Relaxed crystal structures

LiBa5Nb4O15 (R-3m), relaxed in r2SCAN:
{"group": "R-3m", "cell": {"a": 5.805, "c": 35.759}, "sites": [["Li", "3a", 0, 0, 0], ["Ba", "3b", 0, 0, 0.5], ["Ba", "6c", 0, 0, 0.0967], ["Ba", "6c", 0, 0, 0.3022], ["Nb", "6c", 0, 0, 0.1997], ["Nb", "6c", 0, 0, 0.3978], ["O", "9d", 0.5, 0, 0.5], ["O", "18h", 0.1595, 0.8405, 0.6298], ["O", "18h", 0.165, 0.835, 0.2311]]}

Ba8Ca3Nb5O24 (I4/mmm), relaxed in r2SCAN:
{"group": "I4/mmm", "cell": {"a": 8.381, "c": 17.026}, "sites": [["Ba", "16m", 0.2474, 0.2474, 0.3757], ["Ca", "2a", 0, 0, 0], ["Ca", "4d", 0, 0.5, 0.25], ["Nb", "2b", 0, 0, 0.5], ["Nb", "4c", 0, 0.5, 0], ["Nb", "4e", 0, 0, 0.2469], ["O", "4e", 0, 0, 0.1362], ["O", "4e", 0, 0, 0.3854], ["O", "8g", 0, 0.5, 0.1148], ["O", "8i", 0.2685, 0, 0], ["O", "8j", 0.2554, 0.5, 0], ["O", "16n", 0, 0.2315, 0.2608]]}
